Relaxed structures from a DFT study of an O dangling bond (backed by two Hf) near the interface of amorphous HfO2 on monolayer WSe2

They can include metastable forms and reference structures, such as a clean host or a free molecule. Learned potentials proposed many of the starting structures, and made any amorphous part.

A periodic cell (H7Hf50O104Se32W16, net moment 1 μB), relaxed in HSE06+D3(BJ):
209
Lattice="13.1978 0 0 0 11.4296 0 0 0 20.1295" pbc="T T T"
Se 2.055 0.655 1.646
Se 5.344 0.684 1.649
Se 8.68 0.664 1.581
Se 11.982 0.664 1.619
Se 0.418 3.52 1.61
Se 3.689 3.502 1.642
Se 7.001 3.523 1.581
Se 10.347 3.519 1.585
Se 2.061 6.393 1.63
Se 5.319 6.383 1.608
Se 8.662 6.403 1.585
Se 11.984 6.38 1.599
Se 0.42 9.242 1.626
Se 7.026 9.258 1.612
Se 10.334 9.251 1.604
Se 3.687 9.267 1.651
W 8.68 2.576 3.222
W 7.001 5.434 3.226
W 10.32 5.434 3.229
W 8.678 8.302 3.248
W 2.041 2.561 3.291
W 5.369 2.602 3.278
W 11.967 2.569 3.268
W 0.412 5.432 3.267
W 3.698 5.418 3.276
W 2.055 8.292 3.294
W 5.358 8.3 3.252
W 11.965 8.275 3.264
W 0.419 11.141 3.3
W 3.703 11.144 3.311
W 7.036 11.16 3.256
W 10.316 11.155 3.261
Se 5.397 0.693 4.929
Se 8.676 0.692 4.908
Se 11.953 0.674 4.935
Se 0.396 3.536 4.931
Se 3.696 3.523 4.933
Se 7.055 3.548 4.881
Se 10.302 3.54 4.895
Se 2.046 6.378 4.928
Se 5.363 6.384 4.899
Se 8.659 6.377 4.87
Se 11.948 6.373 4.919
Se 0.401 9.227 4.947
Se 3.726 9.225 4.949
Se 7.02 9.246 4.904
Se 10.316 9.244 4.917
Se 2.054 0.665 4.967
O 5.454 3.44 7.235
H 8.384 6.987 7.336
H 0.338 0.348 7.573
H 2.624 5.494 7.557
O 3.409 6.036 7.692
O 0.085 10.851 7.699
O 0.931 2.113 7.759
O 10.961 2.494 7.822
O 6.068 6.32 7.927
O 8.348 7.694 7.987
Hf 5.946 1.749 8.102
O 3.989 0.995 8.233
O 2.741 9.436 8.168
O 7.961 1.335 8.416
O 13.082 5.036 8.461
Hf 12.66 3.166 8.628
O 1.023 7.665 8.557
Hf 5.039 4.793 8.673
O 11.893 8.599 8.881
O 5.99 11.185 8.939
O 10.638 6.356 8.991
Hf 2.394 1.94 9.068
Hf 3.018 7.562 9.06
Hf 0.625 9.634 9.101
O 3.141 3.86 9.172
O 4.951 8.642 9.243
Hf 9.876 2.006 9.342
Hf 9.947 8.217 9.301
Hf 4.03 10.522 9.26
Hf 6.684 7.438 9.383
Hf 12.688 6.691 9.521
O 8.744 3.723 9.608
O 5.792 2.891 9.69
O 9.841 11.215 9.701
O 2.077 0.016 9.808
O 8.09 9.188 9.825
Hf 7.778 11.208 9.857
O 4.285 6.288 10.133
O 0.799 2.893 10.236
O 11.698 1.335 10.292
O 11.281 3.643 10.322
O 6.519 5.369 10.287
Hf 9.884 5.175 10.572
O 1.765 6.226 10.603
O 2.239 9.061 10.608
O 8.816 7.024 10.741
O 13.017 10.565 10.91
Hf 7.239 3.355 11.029
Hf 2.308 4.3 11.039
O 8.344 1.435 11.068
O 3.164 2.15 11.115
O 13.127 7.987 11.151
O 10.476 8.978 11.199
O 4.288 10.776 11.329
Hf 11.116 11.092 11.328
O 11.545 6.074 11.354
O 6.359 7.859 11.551
O 7.063 10.489 11.679
Hf 12.583 2.614 11.808
Hf 1.649 10.985 11.817
Hf 5.255 6.077 11.89
Hf 8.423 8.729 12.031
O 8.795 4.359 12.103
Hf 1.734 7.716 12.093
O 6.264 1.895 12.283
O 3.746 4.745 12.335
Hf 4.368 1.265 12.387
O 0.814 4.198 12.391
O 3.8 7.831 12.499
O 6.255 4.397 12.626
Hf 11.694 7.64 12.62
Hf 5.266 9.367 12.592
O 0.731 1.234 12.655
O 11.248 1.199 12.77
O 9.367 10.665 12.867
Hf 7.624 0.521 13.096
O 1.338 9.476 13.157
O 2.918 0.172 13.321
O 11.719 3.683 13.333
O 0.445 6.997 13.52
O 9.742 8.076 13.504
O 5.585 11.293 13.605
O 7.137 8.926 13.678
O 11.929 9.488 13.666
O 8.556 2.247 13.78
O 3.684 2.483 13.946
Hf 7.87 4.23 13.936
Hf 13.158 5.016 14.114
O 7.999 6.231 14.102
O 11.412 6.197 14.125
O 5.264 6.341 14.057
Hf 10.513 2.359 14.27
Hf 1.871 1.551 14.436
Hf 4.372 4.342 14.371
O 2.792 5.552 14.627
O 4.816 9.005 14.638
Hf 10.261 10.001 14.733
O 0.648 3.11 14.838
Hf 0.36 9.43 15.046
O 6.296 3.891 15.125
Hf 6.643 7.55 15.078
O 7.673 11.364 15.1
O 9.604 4.247 15.16
Hf 9.749 6.504 15.165
Hf 3.524 7.273 15.246
O 10.176 0.622 15.337
O 1.241 11.247 15.432
Hf 5.636 10.744 15.545
O 2.037 8.551 15.759
O 10.161 8.361 15.943
O 11.928 10.321 16.005
O 11.49 2.573 16.114
O 13.119 5.179 16.142
O 7.955 6.864 16.44
O 5.209 7.103 16.413
O 2.284 2.076 16.457
O 4.264 3.937 16.508
O 6.682 9.365 16.598
O 6.08 1.137 16.651
O 12.879 8.011 16.849
O 4.027 11.076 16.813
Hf 8.319 0.76 16.93
O 8.146 2.838 16.909
Hf 0.231 3.216 16.895
Hf 6.214 3.386 17.095
O 10.191 5.835 17.103
O 2.973 6.604 17.095
Hf 11.395 0.557 17.158
Hf 10.096 3.712 17.276
O 9.619 10.603 17.257
Hf 1.953 0.162 17.395
O 0.088 1.186 17.595
Hf 1.683 8.004 17.825
Hf 10.8 8.904 17.804
Hf 12.374 6.133 17.903
O 9.981 1.683 18.015
Hf 3.227 3.115 18.051
O 6.458 5.14 18.063
O 11.905 4.102 18.17
Hf 4.745 6.489 18.231
O 1.436 3.772 18.344
Hf 8.17 6.431 18.31
O 1.394 9.954 18.291
Hf 5.094 0.496 18.41
O 7.311 0.05 18.544
Hf 7.09 9.431 18.54
O 8.866 8.36 18.631
O 5.229 2.565 18.675
O 11.799 10.513 18.701
O 3.119 1.134 18.776
H 12.754 10.371 18.833
O 0.803 6.622 18.885
O 6.465 7.497 18.924
O 9.009 4.581 18.953
O 11.271 7.403 18.951
O 3.606 8.084 18.963
O 3.643 4.962 19.143
H 2.721 5.27 19.208
H 4.111 8.912 19.169
O 5.282 10.098 19.195
H 8.459 3.994 19.48

A periodic cell (H15Hf100O208Se64W32, charge -1), relaxed in HSE06+D3(BJ):
419
Lattice="13.1978 11.4296 0 -13.1978 11.4296 0 0 0 20.1295" pbc="T T T"
Se -4.536 6.414 1.547
Se -2.86 3.525 1.563
Se 0.406 3.532 1.598
Se 3.67 3.516 1.627
Se -1.221 6.391 1.584
Se 2.043 6.404 1.62
Se 5.302 6.396 1.585
Se -9.538 9.292 1.62
Se -6.179 9.279 1.574
Se -2.87 9.265 1.581
Se 0.409 9.252 1.611
Se 3.669 9.283 1.641
Se 7.012 9.271 1.593
Se 10.322 9.263 1.587
Se -11.164 12.101 1.631
Se -7.869 12.132 1.615
Se -4.525 12.11 1.56
Se -1.228 12.109 1.601
Se 2.036 12.091 1.636
Se 5.329 12.123 1.624
Se 8.672 12.102 1.565
Se 11.969 12.11 1.601
Se 3.667 14.932 1.617
Se -6.21 14.966 1.559
Se -2.863 14.958 1.565
Se 0.401 14.956 1.594
Se 6.991 14.954 1.551
Se -4.547 17.845 1.562
Se -1.232 17.821 1.583
Se 2.032 17.831 1.608
Se 5.302 17.822 1.573
Se 0.402 20.684 1.605
W -6.195 5.445 3.18
W -2.888 5.439 3.204
W -7.857 8.324 3.202
W -4.536 8.314 3.211
W -1.246 8.291 3.244
W 5.342 8.308 3.232
W 8.662 8.314 3.225
W -6.178 11.179 3.223
W -2.891 11.164 3.238
W 7.02 11.176 3.236
W 10.31 11.163 3.243
W -4.534 14.021 3.2
W 5.351 14.037 3.249
W 8.666 14.018 3.199
W -6.209 16.881 3.2
W -2.892 16.868 3.208
W 0.384 16.864 3.247
W 3.671 16.856 3.236
W -1.247 19.72 3.245
W -1.247 2.583 3.251
W 2.031 2.574 3.277
W 0.392 5.438 3.253
W 3.684 5.437 3.256
W 2.044 8.303 3.279
W -12.803 11.149 3.279
W 0.393 11.147 3.283
W -9.507 11.167 3.283
W 3.692 11.164 3.296
W -7.846 14.038 3.251
W -1.25 14.012 3.25
W 2.029 13.999 3.274
W 2.045 19.735 3.266
Se -4.55 6.391 4.833
Se 7.041 14.993 4.843
Se -4.553 17.819 4.845
Se 5.352 17.833 4.815
Se 0.382 3.546 4.916
Se 3.685 3.537 4.909
Se -2.911 3.551 4.873
Se -1.268 6.385 4.897
Se 2.033 6.387 4.908
Se 5.354 6.396 4.876
Se -9.481 9.243 4.91
Se 0.385 9.236 4.928
Se 3.715 9.24 4.928
Se -6.194 9.26 4.858
Se -2.902 9.253 4.889
Se 7.006 9.258 4.878
Se 10.301 9.253 4.896
Se -11.157 12.103 4.94
Se -7.812 12.137 4.906
Se -4.538 12.133 4.878
Se -1.264 12.115 4.915
Se 2.036 12.103 4.945
Se 5.388 12.141 4.915
Se 8.665 12.134 4.883
Se 11.94 12.116 4.916
Se -6.159 14.991 4.851
Se -2.913 14.979 4.875
Se 0.379 14.974 4.913
Se 3.68 14.966 4.9
Se -1.269 17.814 4.897
Se 2.027 17.815 4.89
Se 0.39 20.665 4.921
H -7.383 6.658 7.047
H 2.825 17.155 7.156
H -4.718 7.042 7.314
O -7.738 14.851 7.252
O 5.438 14.881 7.257
H -4.793 18.439 7.31
H 2.65 5.53 7.461
H 0.374 0.341 7.551
H 0.342 11.785 7.552
O 3.431 6.037 7.702
O 0.105 10.86 7.714
O 3.532 17.533 7.687
O 0.123 22.279 7.712
O 0.959 2.097 7.769
O -2.216 2.494 7.821
O 0.928 13.526 7.772
O -2.232 13.934 7.833
O -7.068 6.312 7.89
O 6.073 6.318 7.946
O -4.805 7.724 7.988
O 8.369 7.686 7.993
Hf -7.239 13.16 8.092
Hf 5.952 13.17 8.084
O -10.386 9.385 8.189
O 2.76 9.433 8.188
O -9.18 12.389 8.264
O 4.004 12.423 8.262
O -5.223 12.76 8.439
O 7.958 12.781 8.432
O -0.095 5.031 8.49
O -0.116 16.475 8.468
Hf -0.508 3.156 8.618
O 1.044 7.666 8.564
Hf -0.527 14.606 8.62
O 1.034 19.097 8.553
Hf 5.046 4.78 8.673
Hf 4.982 16.145 8.724
O -1.268 8.619 8.9
O -7.177 11.136 8.934
O 6.008 11.183 8.933
O -1.286 20.034 8.904
O -2.527 6.384 9.015
O -2.539 17.782 9.016
Hf 3.034 7.551 9.066
Hf 0.656 9.645 9.1
Hf -10.781 13.346 9.077
Hf 2.38 13.339 9.082
O 3.152 15.248 9.14
Hf 2.987 18.958 9.107
Hf 0.629 21.064 9.114
O 3.16 3.834 9.18
Hf -3.196 8.248 9.309
O -8.197 8.532 9.318
O 4.966 8.627 9.271
Hf -9.132 10.486 9.275
Hf 4.053 10.512 9.273
Hf 9.903 13.441 9.334
Hf -3.231 19.64 9.303
Hf 6.715 7.425 9.389
Hf -3.301 13.44 9.35
Hf -0.469 6.691 9.542
Hf -6.38 7.485 9.477
O -4.437 15.152 9.623
O 8.756 15.165 9.599
Hf -0.483 18.114 9.552
O -3.341 11.196 9.713
O 9.85 11.231 9.703
O -7.386 14.295 9.695
O 5.806 14.346 9.691
O 8.108 9.19 9.827
O -11.093 11.414 9.812
O 2.086 11.426 9.824
O -5.092 9.187 9.851
Hf -5.401 11.221 9.872
Hf 7.79 11.206 9.858
O 0.817 2.882 10.237
O 4.257 6.249 10.155
O 0.822 14.35 10.233
O 6.48 16.91 10.188
O 4.089 17.505 10.2
O -1.48 1.334 10.281
O -1.91 3.638 10.316
O -1.476 12.759 10.288
O -1.901 15.068 10.332
O -6.677 16.794 10.291
Hf -3.287 5.175 10.577
O 1.739 6.216 10.609
O 2.249 9.049 10.628
Hf -3.295 16.602 10.591
O 1.639 17.661 10.614
O 2.242 20.471 10.616
O -4.406 7.027 10.714
O -4.376 18.45 10.743
O -0.167 10.556 10.924
O -0.17 22.006 10.912
Hf 2.322 4.3 11.032
Hf 7.286 14.745 11.021
Hf -5.95 14.782 11.033
Hf 2.345 15.773 11.016
O -4.838 12.859 11.084
O 8.353 12.872 11.072
O -10.028 13.553 11.124
O 3.182 13.584 11.115
O -0.063 7.98 11.177
O -2.707 8.967 11.217
O -0.081 19.45 11.182
O -2.721 20.414 11.206
O -8.889 10.756 11.338
O 4.296 10.774 11.339
Hf -2.056 11.099 11.337
Hf 11.124 11.096 11.328
O -1.648 6.067 11.381
O -1.635 17.502 11.376
O -6.816 7.842 11.571
O 6.37 7.85 11.557
O -6.122 10.482 11.694
O 7.069 10.491 11.677
Hf -0.599 2.611 11.804
Hf -11.54 10.988 11.826
Hf 1.663 10.958 11.838
Hf -0.58 14.052 11.807
Hf 5.259 6.07 11.896
Hf 5.221 17.499 11.892
Hf 8.429 8.729 12.034
O -4.374 4.351 12.096
Hf 1.746 7.705 12.11
Hf -4.746 8.741 12.068
O -4.391 15.786 12.116
Hf 1.713 19.159 12.121
O 3.751 4.729 12.344
O -6.923 13.319 12.294
O 6.268 13.324 12.283
O 0.829 4.187 12.388
Hf -8.821 12.69 12.403
Hf 4.367 12.7 12.401
O 0.858 15.631 12.392
O 3.747 16.134 12.386
O 3.813 7.821 12.505
O 6.308 15.859 12.532
O 3.814 19.238 12.466
Hf -1.485 7.634 12.648
Hf -7.918 9.363 12.602
Hf 5.276 9.361 12.598
O -6.932 15.823 12.624
Hf -1.51 19.076 12.64
O 0.736 1.226 12.66
O 0.743 12.653 12.655
O -1.94 12.641 12.758
O 11.244 12.639 12.751
O -3.822 10.652 12.883
O 9.366 10.665 12.873
Hf -5.565 11.95 13.112
Hf 7.623 11.943 13.111
O 1.346 9.456 13.174
O 1.349 20.908 13.165
O -1.47 3.683 13.324
O -10.27 11.593 13.329
O 2.926 11.591 13.332
O -1.451 15.117 13.328
O 0.454 6.988 13.536
O -3.45 8.055 13.514
O -3.457 19.504 13.51
O -7.606 11.284 13.615
O 5.59 11.289 13.611
O 0.437 18.456 13.556
O -6.049 8.923 13.696
O 7.145 8.926 13.682
O -1.264 9.477 13.697
O -1.269 20.923 13.682
O -4.632 13.674 13.786
O 8.547 13.679 13.771
Hf -5.327 15.654 13.945
Hf 7.851 15.658 13.921
O -9.508 13.904 13.956
O 3.68 13.898 13.971
Hf -0.029 5.005 14.113
O -5.211 6.224 14.105
O -1.776 6.188 14.143
O 5.271 6.332 14.065
Hf -0.013 16.449 14.114
O -1.779 17.62 14.133
O -5.198 17.654 14.116
O 5.246 17.742 14.059
Hf -2.689 2.37 14.259
Hf -2.67 13.8 14.265
Hf 4.367 4.337 14.381
Hf -11.326 12.969 14.447
Hf 1.866 12.964 14.448
Hf 4.307 15.773 14.412
O 2.788 5.553 14.624
O -8.38 8.993 14.632
O 4.826 9.001 14.641
O 2.734 17.006 14.626
Hf 10.255 10.005 14.75
O 0.647 3.097 14.833
Hf -2.935 10.005 14.77
O 0.655 14.533 14.835
O -3.604 4.247 15.139
Hf -6.56 7.539 15.085
Hf 6.65 7.55 15.09
Hf 0.36 9.403 15.083
O -5.52 11.37 15.11
O 7.672 11.369 15.105
O -6.906 15.313 15.125
O 6.258 15.305 15.083
Hf 0.35 20.836 15.075
Hf -3.452 6.491 15.166
O -3.586 15.673 15.157
Hf -3.443 17.927 15.172
Hf 3.535 7.27 15.252
O -2.982 12.054 15.31
O 10.198 12.056 15.307
Hf 3.517 18.71 15.261
O -11.967 11.244 15.438
O 1.233 11.242 15.445
Hf -7.564 10.741 15.561
Hf 5.628 10.742 15.557
O 2.078 8.57 15.764
O 2.075 20.017 15.767
O -3.023 19.782 15.949
O -3.021 8.343 15.953
O -1.266 10.305 16.037
O -1.274 21.741 16.025
O -1.716 2.581 16.104
O -0.065 5.169 16.134
O -1.705 14.008 16.115
O -0.066 16.602 16.135
O -5.242 6.867 16.442
O -7.993 7.097 16.415
O 5.217 7.103 16.421
O 2.28 2.077 16.459
O 4.26 3.936 16.51
O 2.278 13.511 16.468
O 4.242 15.385 16.52
O -5.235 18.299 16.453
O -6.525 9.361 16.605
O 6.679 9.373 16.608
O -7.121 12.563 16.659
O 6.073 12.572 16.651
O -0.264 7.997 16.801
O -9.176 11.08 16.812
O 4.021 11.086 16.815
O -0.264 19.433 16.797
Hf 0.23 3.211 16.895
Hf -4.893 12.198 16.943
Hf 8.3 12.201 16.937
O -5.057 14.274 16.904
O 8.133 14.28 16.883
Hf 0.234 14.645 16.898
O -3.012 5.824 17.094
O 2.98 6.596 17.092
Hf 11.388 11.997 17.143
Hf -6.987 14.825 17.103
Hf 6.201 14.82 17.075
O -2.998 17.258 17.097
O 2.969 18.031 17.093
O -3.592 10.602 17.195
O 9.6 10.611 17.206
Hf -1.802 11.995 17.15
Hf -3.107 3.715 17.271
Hf -3.101 15.146 17.279
Hf -11.251 11.59 17.399
Hf 1.949 11.591 17.407
O 0.077 1.186 17.589
O 0.083 12.617 17.599
Hf 1.698 8.005 17.824
Hf -2.43 8.914 17.817
Hf 1.689 19.443 17.827
Hf -2.437 20.352 17.816
Hf -0.811 6.134 17.88
Hf -0.816 17.569 17.88
O -3.225 13.105 18.005
O 9.964 13.113 17.998
O 6.455 16.572 18.041
Hf 3.222 3.12 18.059
Hf 3.215 14.55 18.073
O -6.741 16.577 18.063
O -1.295 4.105 18.154
Hf 4.744 6.492 18.242
O -1.29 15.538 18.161
Hf 4.741 17.917 18.239
O 1.429 3.773 18.34
Hf -5.035 6.428 18.319
O 1.389 9.952 18.284
Hf -5.035 17.867 18.33
O 1.385 21.388 18.292
Hf -8.113 11.933 18.424
Hf 5.088 11.938 18.423
O 1.426 15.206 18.352
O -5.886 11.478 18.549
O 7.304 11.49 18.548
O -4.336 8.368 18.624
O 8.862 8.377 18.631
Hf -6.124 9.432 18.56
Hf 7.074 9.441 18.564
O -1.446 10.532 18.712
O 11.753 10.538 18.705
O -7.972 14.002 18.673
O 5.228 14.01 18.66
O -10.082 12.568 18.773
O 3.118 12.569 18.783
O -4.199 4.575 18.937
O 0.804 6.619 18.867
O -1.918 7.406 18.915
O -6.733 7.492 18.918
O 6.465 7.503 18.923
H -0.5 10.396 18.889
O -4.191 16.015 18.941
O 0.799 18.057 18.87
O -1.917 18.846 18.914
O 3.611 19.519 18.947
H -0.499 21.832 18.88
O 3.609 8.091 18.951
O 3.639 4.964 19.135
O 3.634 16.398 19.14
H 2.721 5.275 19.228
H -9.086 8.916 19.165
H 4.107 8.919 19.172
O -7.934 10.094 19.173
O 5.263 10.101 19.176
H 2.717 16.711 19.231
H -4.705 15.439 19.516
H 8.48 15.427 19.504
